Relaxed crystal structures

HfZr3C3N (R3m), relaxed in r2SCAN:
{"group": "R3m", "cell": {"a": 3.301, "c": 32.277}, "sites": [["Hf", "3a", 0, 0, 0], ["Zr", "3a", 0, 0, 0.2509], ["Zr", "3a", 0, 0, 0.4986], ["Zr", "3a", 0, 0, 0.7487], ["C", "3a", 0, 0, 0.1262], ["C", "3a", 0, 0, 0.3735], ["C", "3a", 0, 0, 0.6236], ["N", "3a", 0, 0, 0.8749]]}

Ti4AlSnC2 (P-6m2), relaxed in r2SCAN:
{"group": "P-6m2", "cell": {"a": 3.111, "c": 13.711}, "sites": [["Al", "1e", "2/3", "1/3", 0], ["Ti", "2h", "1/3", "2/3", 0.1642], ["C", "2g", 0, 0, 0.2472], ["Ti", "2i", "2/3", "1/3", 0.3289], ["Sn", "1d", "1/3", "2/3", 0.5]]}

Ta3NbGa2C2 (P3m1), relaxed in r2SCAN:
{"group": "P3m1", "cell": {"a": 3.112, "c": 13.573}, "sites": [["C", "1a", 0, 0, 0], ["Nb", "1b", "1/3", "2/3", 0.092], ["Ga", "1c", "2/3", "1/3", 0.2519], ["Ta", "1b", "1/3", "2/3", 0.4115], ["C", "1a", 0, 0, 0.5021], ["Ta", "1c", "2/3", "1/3", 0.5927], ["Ga", "1b", "1/3", "2/3", 0.7516], ["Ta", "1c", "2/3", "1/3", 0.9105]]}
